Relaxed point defects in LiTa2ZrGaSn2O13 (C2221)

Each is one defect in a periodic cell, named by the atoms that it adds and removes. Nearby atoms may have rearranged, and its site needn't be the most stable one. Unless it was free, the lattice is the bulk crystal's, which may come from another functional.

One interstitial H atom (Ga8HLi8O104Sn16Ta16Zr8, charge +1), loosely relaxed in r2SCAN:
161
Lattice="0 -10.2998 0 0 -5.1499 -9.5556 18.604 -2.5749 -4.7778" pbc="T T T"
O 15.751 -16.268 -13.08
O 15.742 -11.12 -13.069
O 18.592 -11.099 -13.131
O 17.054 -13.793 -12.929
O 17.025 -8.644 -12.941
Zr 15.446 -7.707 -11.952
Ta 17.266 -15.451 -11.95
Sn 11.723 -15.448 -11.948
Sn 9.793 -12.874 -11.948
Zr 15.461 -12.873 -11.946
Sn 11.721 -10.296 -11.946
Ta 17.239 -10.273 -11.936
Sn 9.79 -7.725 -11.95
O 17.06 -11.943 -10.967
O 17.025 -6.788 -10.957
O 10.114 -14.589 -10.87
O 10.113 -9.439 -10.869
O 15.747 -14.616 -10.821
O 11.398 -12.04 -10.827
O 5.647 -11.921 -10.839
O 15.743 -9.459 -10.811
O 11.392 -6.89 -10.827
O 5.65 -6.768 -10.846
O 7.208 -14.617 -10.683
O 18.594 -14.636 -10.741
O 12.946 -14.502 -10.659
O 7.211 -9.471 -10.685
O 18.601 -9.476 -10.748
O 12.944 -9.353 -10.659
O 8.489 -12.012 -10.648
O 14.166 -11.929 -10.559
O 8.488 -6.865 -10.648
O 14.149 -6.777 -10.566
Sn 8.822 -15.451 -9.566
Ga 14.592 -15.444 -9.561
Ta 1.354 -12.957 -9.605
Sn 6.889 -12.875 -9.564
Ta 12.727 -12.872 -9.559
Zr 3.238 -10.257 -9.587
Sn 8.824 -10.299 -9.56
Sn 6.886 -7.726 -9.57
Ta 12.719 -7.721 -9.56
Li 17.918 -7.73 -9.559
Li 17.917 -12.86 -9.539
Ga 14.589 -10.296 -9.549
Ta 1.329 -7.744 -9.546
Zr 3.194 -5.205 -9.545
O 14.16 -13.81 -8.551
O 14.154 -8.661 -8.553
O 1.595 -6.102 -8.569
O 2.884 -13.73 -8.457
O 8.494 -13.736 -8.484
O 12.952 -11.237 -8.457
O 8.49 -8.584 -8.482
O 12.946 -6.089 -8.46
O 0.027 -13.677 -8.351
O 7.219 -11.139 -8.439
O 2.876 -8.568 -8.429
O 7.218 -5.99 -8.442
O 5.67 -13.835 -8.273
O 11.399 -13.703 -8.292
O 1.649 -11.287 -8.342
O 10.118 -11.158 -8.255
O 15.761 -11.115 -8.29
O 5.661 -8.689 -8.288
O 11.395 -8.555 -8.293
O 10.114 -6.007 -8.255
O 15.747 -5.975 -8.302
O 4.465 -11.255 -8.19
O 4.471 -6.115 -8.174
O 17.042 -13.797 -8.148
O 17.046 -8.65 -8.14
H 2.03 -11.555 -7.441
Ga 4.07 -12.914 -7.184
Sn 9.791 -12.873 -7.178
Zr 15.46 -12.863 -7.167
Ta 5.897 -10.306 -7.17
Sn 11.723 -10.296 -7.171
Ta 17.265 -10.291 -7.151
Li 0.396 -10.16 -7.157
Ga 4.016 -7.736 -7.157
Sn 9.79 -7.723 -7.178
Zr 15.451 -7.723 -7.171
Li 0.669 -5.162 -7.173
Ta 5.917 -5.166 -7.159
Sn 11.722 -5.149 -7.172
Ta 17.246 -5.148 -7.164
O 17.031 -11.935 -6.165
O 4.457 -9.372 -6.17
O 17.016 -6.785 -6.175
O 4.468 -4.231 -6.167
O 2.799 -12.016 -6.051
O 11.392 -12.037 -6.051
O 5.654 -11.948 -6.074
O 10.115 -9.437 -6.094
O 11.392 -6.889 -6.051
O 5.67 -6.794 -6.067
O 10.119 -4.285 -6.094
O 15.752 -9.461 -6.03
O 15.749 -4.314 -6.037
O 8.494 -12.015 -5.867
O 7.218 -9.475 -5.905
O 12.947 -9.353 -5.881
O 2.862 -6.904 -5.907
O 8.495 -6.862 -5.868
O 7.224 -4.322 -5.902
O 12.945 -4.204 -5.882
O 14.152 -11.929 -5.787
O 1.549 -9.368 -5.775
O 14.153 -6.778 -5.787
O 1.578 -4.222 -5.781
Sn 6.897 -12.873 -4.784
Ta 12.719 -12.873 -4.784
Zr 3.122 -10.293 -4.792
Sn 8.832 -10.303 -4.783
Ga 14.586 -10.293 -4.781
Ta 1.324 -7.721 -4.781
Sn 6.904 -7.734 -4.784
Ta 12.721 -7.719 -4.781
Li 17.875 -7.707 -4.796
Zr 3.141 -5.158 -4.788
Sn 8.838 -5.15 -4.785
Ga 14.587 -5.145 -4.779
Ta 1.305 -2.599 -4.776
Li 17.91 -2.594 -4.788
O 1.594 -11.254 -3.801
O 14.159 -8.656 -3.774
O 1.584 -6.083 -3.781
O 14.152 -3.511 -3.775
O 12.949 -11.24 -3.679
O 7.214 -11.13 -3.665
O 2.865 -8.558 -3.657
O 8.501 -8.587 -3.704
O 12.943 -6.087 -3.681
O 7.221 -5.985 -3.666
O 2.881 -3.38 -3.694
O 8.495 -3.438 -3.703
O 0.012 -8.527 -3.559
O -0.001 -3.397 -3.583
O 10.118 -11.161 -3.475
O 5.671 -8.657 -3.491
O 11.397 -8.557 -3.513
O 10.117 -6.01 -3.473
O 5.67 -3.521 -3.498
O 11.393 -3.407 -3.515
O 4.457 -11.232 -3.423
O 4.448 -6.085 -3.385
Li 0.642 -10.347 -2.406
Ta 5.886 -10.291 -2.406
Ga 4.006 -7.717 -2.387
Li 0.664 -5.169 -2.373
Ta 5.912 -5.156 -2.416
Ga 4.02 -2.559 -2.419
O 4.434 -9.359 -1.396
O 4.465 -4.187 -1.399
O 0.015 -1.79 -1.202
O 0.02 -6.904 -1.148
O 2.841 -6.881 -1.097
O 2.854 -1.776 -1.139
O 1.558 -9.4 -0.997
O 1.56 -4.306 -0.909

One interstitial H atom (Ga8HLi8O104Sn16Ta16Zr8, charge -1), loosely relaxed in r2SCAN:
161
Lattice="0 -10.2998 0 0 -5.1499 -9.5556 18.604 -2.5749 -4.7778" pbc="T T T"
O 15.745 -16.291 -13.063
O 18.592 -16.306 -13.102
O 15.748 -11.142 -13.071
O 18.602 -11.123 -13.137
O 17.044 -13.831 -12.925
O 17.03 -8.674 -12.939
Sn 11.719 -15.449 -11.962
Sn 9.793 -12.87 -11.961
Zr 15.48 -12.884 -11.957
Sn 11.72 -10.295 -11.966
Sn 9.79 -7.72 -11.959
Zr 15.469 -7.74 -11.956
Ta 17.276 -15.465 -11.902
Ta 17.285 -10.305 -11.927
O 10.115 -14.589 -10.882
O 17.041 -11.955 -10.949
O 5.634 -11.919 -10.88
O 10.127 -9.433 -10.88
O 17.017 -6.812 -10.93
O 15.743 -14.629 -10.808
O 11.406 -12.042 -10.849
O 15.745 -9.486 -10.817
O 11.399 -6.892 -10.842
O 7.23 -14.589 -10.705
O 12.942 -14.509 -10.671
O 7.205 -9.476 -10.707
O 12.947 -9.358 -10.674
O 8.486 -6.851 -10.669
O 5.603 -6.672 -10.74
O 8.513 -12.022 -10.65
O 14.165 -11.942 -10.571
O 14.155 -6.787 -10.573
Sn 8.796 -15.439 -9.577
Ta 12.729 -12.877 -9.575
Li 17.994 -12.89 -9.552
Sn 6.865 -12.842 -9.613
Zr 3.148 -10.315 -9.575
Sn 8.78 -10.284 -9.605
Ga 14.6 -10.311 -9.554
Sn 6.868 -7.754 -9.625
Ta 1.341 -7.742 -9.554
Ta 12.728 -7.729 -9.574
Ga 14.593 -5.161 -9.551
Ta 1.309 -12.885 -9.507
Li 17.976 -7.744 -9.548
Zr 3.141 -5.166 -9.549
O 14.15 -13.818 -8.557
O 14.155 -8.666 -8.561
O 1.572 -6.104 -8.554
O 8.477 -13.725 -8.493
O 1.554 -11.234 -8.543
O 12.936 -11.235 -8.479
O 8.491 -8.57 -8.506
O 12.94 -6.086 -8.474
O 7.21 -5.991 -8.451
O 2.845 -13.717 -8.424
O 7.209 -11.133 -8.441
O 2.865 -8.566 -8.439
O 5.681 -13.816 -8.303
O 11.389 -13.695 -8.31
O 10.094 -11.141 -8.278
O 15.742 -11.14 -8.29
O 5.662 -8.665 -8.272
O 11.394 -8.546 -8.307
O 10.108 -6.001 -8.279
O 15.752 -5.989 -8.299
O 17.04 -13.823 -8.166
O 4.447 -11.245 -8.176
O 17.039 -8.672 -8.158
O 4.445 -6.095 -8.158
Ga 3.998 -12.866 -7.185
Sn 9.77 -12.86 -7.197
Zr 15.478 -12.894 -7.17
Li 0.667 -10.3 -7.159
Ta 5.891 -10.301 -7.174
Sn 11.704 -10.295 -7.197
Ta 17.276 -10.316 -7.162
Ga 4.022 -7.739 -7.173
Sn 9.776 -7.714 -7.199
Zr 15.478 -7.737 -7.173
Ta 17.29 -5.166 -7.175
Ta 5.892 -5.134 -7.206
Sn 11.707 -5.142 -7.192
Li 0.718 -5.174 -7.138
O 17.029 -11.955 -6.167
O 4.459 -9.364 -6.162
O 17.032 -6.8 -6.172
O 4.444 -4.177 -6.236
O 11.391 -12.038 -6.072
O 5.674 -11.92 -6.061
O 10.116 -9.424 -6.11
O 11.389 -6.886 -6.07
O 10.104 -4.284 -6.12
O 0.019 -12.111 -5.954
O 15.736 -9.479 -6.041
O 0.003 -6.914 -5.965
O 5.637 -6.749 -6.044
O 15.747 -4.337 -6.047
O 2.853 -12.047 -5.923
O 8.494 -11.991 -5.877
O 7.225 -9.45 -5.923
O 18.584 -9.503 -5.947
O 12.929 -9.356 -5.901
O 2.875 -6.926 -5.897
O 8.484 -6.852 -5.89
O 7.193 -4.297 -5.885
O 12.935 -4.205 -5.902
O 14.158 -11.938 -5.797
O 1.558 -9.364 -5.769
O 14.156 -6.788 -5.799
O 1.636 -4.263 -5.751
Ta 12.723 -12.876 -4.803
Sn 6.905 -12.844 -4.757
Zr 3.111 -10.303 -4.793
Sn 8.831 -10.282 -4.795
Ga 14.604 -10.313 -4.772
Ta 1.364 -7.703 -4.752
Sn 6.882 -7.722 -4.794
Ta 12.724 -7.729 -4.804
Li 17.96 -7.735 -4.772
Zr 3.297 -5.197 -4.763
Ga 14.606 -5.161 -4.779
Sn 8.816 -5.146 -4.798
Ta 1.395 -2.642 -4.773
Li 17.971 -2.587 -4.771
H 5.187 -4.777 -4.21
O 1.581 -11.27 -3.787
O 14.155 -8.666 -3.786
O 1.595 -6.08 -3.783
O 14.154 -3.52 -3.792
O 8.561 -3.418 -3.756
O 12.946 -11.236 -3.699
O 7.253 -11.082 -3.656
O 8.517 -8.559 -3.734
O 12.942 -6.088 -3.701
O 7.226 -5.992 -3.666
O 2.944 -3.404 -3.674
O 2.809 -8.61 -3.612
O 0 -8.537 -3.577
O 0.025 -3.417 -3.571
O 10.126 -11.154 -3.492
O 5.69 -8.698 -3.511
O 11.399 -8.555 -3.527
O 10.118 -6.004 -3.491
O 11.41 -3.399 -3.523
O 4.446 -11.194 -3.395
O 4.301 -6.302 -3.289
O 5.899 -3.174 -3.168
Ta 5.756 -5.147 -2.577
Li 0.716 -10.311 -2.392
Ta 5.899 -10.291 -2.413
Li 0.688 -5.17 -2.393
Ga 4.054 -2.534 -2.382
Ga 3.932 -7.807 -2.287
O 4.454 -9.364 -1.353
O 4.404 -4.221 -1.431
O 0 -1.774 -1.192
O 2.802 -6.918 -1.071
O 2.842 -1.75 -1.138
O 1.56 -9.377 -0.968
O 1.56 -4.237 -0.987

One interstitial H atom (Ga8HLi8O104Sn16Ta16Zr8, atomic moments summing to 0.6 μB), loosely relaxed in r2SCAN:
161
Lattice="0 -10.2998 0 0 -5.1499 -9.5556 18.604 -2.5749 -4.7778" pbc="T T T"
O 15.743 -16.276 -13.071
O 15.75 -11.131 -13.077
O 17.033 -13.807 -12.942
O 17.042 -8.658 -12.94
Sn 9.785 -12.873 -11.951
Sn 9.79 -7.725 -11.95
Sn 11.718 -15.442 -11.943
Ta 17.269 -15.446 -11.95
Zr 15.465 -12.875 -11.946
Sn 11.724 -10.309 -11.938
Ta 17.27 -10.304 -11.948
Zr 15.48 -7.726 -11.944
O 17.032 -11.943 -10.953
O 17.041 -6.791 -10.954
O 10.115 -14.578 -10.857
O 10.111 -9.44 -10.864
O 15.747 -14.62 -10.818
O 11.391 -12.045 -10.826
O 5.66 -11.929 -10.848
O 15.746 -9.473 -10.821
O 11.392 -6.888 -10.825
O 5.662 -6.779 -10.845
O 7.212 -14.616 -10.681
O 12.947 -14.508 -10.658
O 7.204 -9.467 -10.674
O 12.946 -9.363 -10.65
O 8.49 -12.012 -10.644
O 14.154 -11.936 -10.568
O 8.493 -6.865 -10.64
O 14.156 -6.787 -10.569
Zr 3.132 -15.448 -9.56
Sn 8.819 -15.447 -9.559
Ta 1.333 -12.872 -9.559
Sn 6.887 -12.873 -9.561
Ta 12.727 -12.875 -9.555
Li 17.942 -12.887 -9.566
Zr 3.134 -10.298 -9.56
Sn 8.814 -10.298 -9.56
Ga 14.597 -10.301 -9.558
Ta 1.333 -7.724 -9.558
Sn 6.888 -7.722 -9.559
Ta 12.729 -7.726 -9.565
Ga 14.596 -5.15 -9.558
Li 17.959 -7.714 -9.548
O 14.154 -13.813 -8.551
O 1.571 -11.231 -8.566
O 14.153 -8.664 -8.551
O 1.567 -6.08 -8.567
O 8.494 -13.729 -8.481
O 12.948 -11.235 -8.469
O 8.49 -8.584 -8.477
O 12.949 -6.09 -8.462
O 0.001 -13.684 -8.364
O 2.86 -13.7 -8.435
O 7.206 -11.128 -8.445
O 2.859 -8.55 -8.433
O 0.002 -8.541 -8.364
O 7.213 -5.978 -8.438
O 5.662 -13.812 -8.272
O 11.392 -13.709 -8.295
O 10.111 -11.157 -8.254
O 15.749 -11.128 -8.299
O 5.66 -8.662 -8.27
O 11.392 -8.553 -8.294
O 10.117 -6.022 -8.267
O 15.747 -5.98 -8.3
O 17.034 -13.811 -8.165
O 4.45 -11.237 -8.18
O 17.03 -8.658 -8.166
O 4.451 -6.087 -8.179
Ga 4.006 -12.871 -7.172
Sn 9.791 -12.872 -7.168
Zr 15.478 -12.875 -7.173
Li 0.662 -10.308 -7.167
Ta 5.878 -10.297 -7.174
Sn 11.725 -10.29 -7.182
Ta 17.27 -10.298 -7.171
Ga 4.006 -7.721 -7.173
Sn 9.784 -7.724 -7.169
Zr 15.467 -7.726 -7.172
Li 0.647 -5.154 -7.168
Sn 11.719 -5.156 -7.179
Ta 17.271 -5.154 -7.17
Ta 5.878 -5.146 -7.173
O 17.038 -11.94 -6.177
O 4.45 -9.354 -6.167
O 17.029 -6.791 -6.175
O 4.45 -4.204 -6.167
O 11.436 -12.035 -6.09
O 5.64 -11.926 -6.067
O 10.11 -9.443 -6.091
O 11.394 -6.899 -6.054
O 5.658 -6.775 -6.069
O 10.088 -4.331 -6.128
O 0 -12.055 -5.977
O 15.749 -9.469 -6.041
O 0.002 -6.913 -5.978
O 15.743 -4.322 -6.045
O 2.854 -12.045 -5.912
O 8.437 -11.988 -5.909
O 7.205 -9.46 -5.903
O 12.947 -9.355 -5.883
O 2.86 -6.895 -5.909
O 8.486 -6.867 -5.862
O 7.208 -4.311 -5.899
O 12.928 -4.211 -5.878
O 14.168 -11.935 -5.781
O 1.573 -9.368 -5.776
O 14.152 -6.783 -5.79
O 1.569 -4.217 -5.776
Ta 1.334 -12.874 -4.784
Sn 6.865 -12.872 -4.781
Ta 12.745 -12.873 -4.782
Zr 3.139 -10.3 -4.784
Sn 8.807 -10.297 -4.786
Ga 14.599 -10.294 -4.779
Ta 1.335 -7.727 -4.784
Sn 6.877 -7.725 -4.782
Ta 12.724 -7.724 -4.782
Li 17.94 -7.724 -4.783
Sn 8.805 -5.151 -4.778
Ga 14.599 -5.156 -4.781
Zr 3.137 -5.149 -4.783
H 10 -2.612 -4.786
Li 17.957 -2.589 -4.793
O 1.574 -11.233 -3.789
O 14.154 -8.664 -3.775
O 1.572 -6.082 -3.792
O 14.169 -3.513 -3.782
O 12.931 -11.234 -3.687
O 7.206 -11.133 -3.664
O 2.858 -8.555 -3.655
O 8.487 -8.581 -3.702
O 12.948 -6.092 -3.68
O 7.202 -5.988 -3.663
O 2.852 -3.404 -3.655
O 0.005 -8.537 -3.584
O 8.43 -3.463 -3.646
O -0.001 -3.389 -3.589
O 5.655 -8.669 -3.494
O 11.393 -8.55 -3.511
O 10.11 -6.004 -3.474
O 5.637 -3.518 -3.498
O 11.438 -3.412 -3.47
O 4.449 -11.242 -3.397
O 10.092 -11.125 -3.444
O 4.447 -6.091 -3.398
Li 0.675 -10.287 -2.404
Ta 5.878 -10.299 -2.39
Ga 4.005 -7.723 -2.395
Li 0.687 -5.163 -2.385
Ta 5.877 -5.147 -2.39
Ga 4 -2.575 -2.395
O 4.45 -9.356 -1.385
O 4.448 -4.206 -1.385
O 0.004 -6.906 -1.202
O -0.001 -1.761 -1.198
O 2.857 -6.894 -1.133
O 2.858 -1.745 -1.13
O 1.57 -9.365 -0.998
O 1.571 -4.215 -0.998
